Relaxed point defects in HfZr5N3 (Cmmm)

Each is one defect in a periodic cell, named by the atoms that it adds and removes. Nearby atoms may have rearranged, and its site needn't be the most stable one. Unless it was free, the lattice is the bulk crystal's, which may come from another functional.

One Zr vacancy (Hf8N24Zr39), relaxed in r2SCAN:
71
Lattice="7.6618 0 -6.5878 -3.8309 11.4178 3.2939 0 22.8356 13.1755" pbc="T T T"
Zr 3.831 1.568 -3.294
N 3.831 3.821 -3.294
Zr 3.831 6.08 -3.294
Hf 3.831 9.181 -3.294
Zr 2.237 3.833 -1.659
Zr 6.115 7.629 -1.659
N 3.848 7.67 -1.659
Zr 2.269 11.421 -1.656
Zr 5.398 11.421 -1.656
N 0 0.027 0
Hf 0 2.327 0
Zr 3.903 6.095 -0.003
N 0 7.63 0
Hf 3.836 9.175 -0.004
Zr 0 9.902 0
N 3.832 11.411 -0.003
Zr 3.831 16.718 0.042
Hf 3.831 13.638 0.057
Zr -1.561 7.597 1.585
Zr 1.566 7.594 1.587
Zr 1.551 15.212 1.645
Zr 6.111 15.209 1.646
N 0.001 3.712 1.691
N -0.006 11.428 1.651
Zr 2.265 11.417 1.653
Zr 5.401 11.418 1.652
N 3.83 15.178 1.665
N -0.001 7.546 3.232
Zr 0.002 9.849 3.289
Zr -0.027 12.991 3.292
Hf 3.831 13.649 3.294
N -0.042 15.278 3.295
Zr 3.831 16.769 3.294
N 3.831 19.025 3.294
Zr 3.831 21.276 3.294
N -0.005 11.422 4.931
Zr 1.551 15.209 4.942
N 3.832 15.178 4.923
N 0.017 19.084 4.949
Zr -1.594 15.246 4.953
Zr 2.281 19.043 4.956
Zr 5.377 19.046 4.953
N 3.836 22.84 4.951
Zr 0 12.974 6.588
N 0 15.23 6.588
Zr 0 17.494 6.588
N 3.832 18.964 6.65
Hf 0 20.588 6.588
Zr 3.829 21.267 6.593
N 0 22.83 6.588
Zr 3.858 24.409 6.589
N 3.873 26.696 6.586
Zr -2.281 19.043 8.22
N -0.017 19.084 8.227
Zr -1.57 22.836 8.23
Zr 1.566 22.835 8.229
N 3.837 22.845 8.23
Zr 2.28 26.63 8.236
Zr 5.425 26.669 8.246
N 3.814 30.506 8.247
Zr 2.265 19.012 8.295
Hf 0 25.056 9.824
Zr 0 28.136 9.84
Zr -0.072 17.513 9.885
Hf -0.006 20.592 9.886
N -0.001 22.829 9.885
Zr -1.567 22.839 11.538
Zr 1.562 22.839 11.538
N -0.001 26.548 11.484
Zr -2.237 26.664 11.517
Zr 1.561 30.432 11.59

One N vacancy (Hf8N23Zr40), relaxed in r2SCAN:
71
Lattice="7.6618 0 -6.5878 -3.8309 11.4178 3.2939 0 22.8356 13.1755" pbc="T T T"
N 3.849 3.813 -3.295
Hf 3.835 9.171 -3.295
N 3.83 11.406 -3.292
Zr 2.258 3.8 -1.633
Zr 6.099 7.614 -1.645
N 3.831 7.654 -1.647
Zr 2.276 11.439 -1.646
Zr 5.386 11.439 -1.648
Zr 3.843 6.069 0.005
N -0.001 7.621 0.003
Hf 3.826 9.171 0.001
Zr 0.006 9.869 -0.002
N 3.831 11.406 -0.002
Hf 3.831 13.643 0.092
Zr 3.831 16.791 0.095
Zr -1.555 7.604 1.647
Zr 1.555 7.604 1.647
N 0 11.423 1.647
Zr 2.269 11.425 1.65
Zr 5.392 11.421 1.65
Zr 1.573 15.218 1.633
Zr 6.089 15.218 1.633
N 3.831 15.18 1.708
N 0.001 7.621 3.291
Zr -0.006 9.869 3.296
Zr 0.016 12.975 3.298
Hf 3.831 13.657 3.298
N -0.018 15.231 3.295
Zr 3.831 16.769 3.298
N 3.832 19.036 3.305
Zr 3.826 21.287 3.29
N -0.003 11.418 4.941
Zr -1.586 15.217 4.941
Zr 1.553 15.219 4.941
N 3.831 15.178 4.941
Zr 2.267 19.042 4.941
Zr 5.395 19.042 4.941
N -0.004 19.076 4.941
N 3.831 22.842 4.941
Zr 0.016 12.974 6.584
N -0.018 15.231 6.587
Zr 0.012 17.486 6.583
N 3.83 19.036 6.577
Hf -0.004 20.585 6.583
Zr 3.836 21.287 6.592
N 0.001 22.819 6.6
Zr 3.815 24.391 6.592
N 3.849 26.649 6.589
Zr -2.27 19.036 8.237
Zr 2.27 19.036 8.233
N 0 19.068 8.235
Zr -1.564 22.828 8.235
Zr 1.564 22.828 8.235
N 3.834 22.836 8.234
Zr 2.278 26.637 8.234
Zr 5.417 26.635 8.234
N 3.835 30.494 8.235
Zr -0.012 17.486 9.886
Hf 0.004 20.585 9.887
N -0.001 22.819 9.869
Zr 3.815 24.392 9.877
Hf 0 25.075 9.878
Zr 0 28.187 9.877
Zr 3.819 28.904 9.876
Zr -1.561 22.839 11.526
Zr 1.562 22.842 11.526
Zr -2.258 26.636 11.543
N 0 26.598 11.467
Zr 1.562 30.449 11.526
Hf 0 25.061 13.083
Zr 0 28.209 13.081
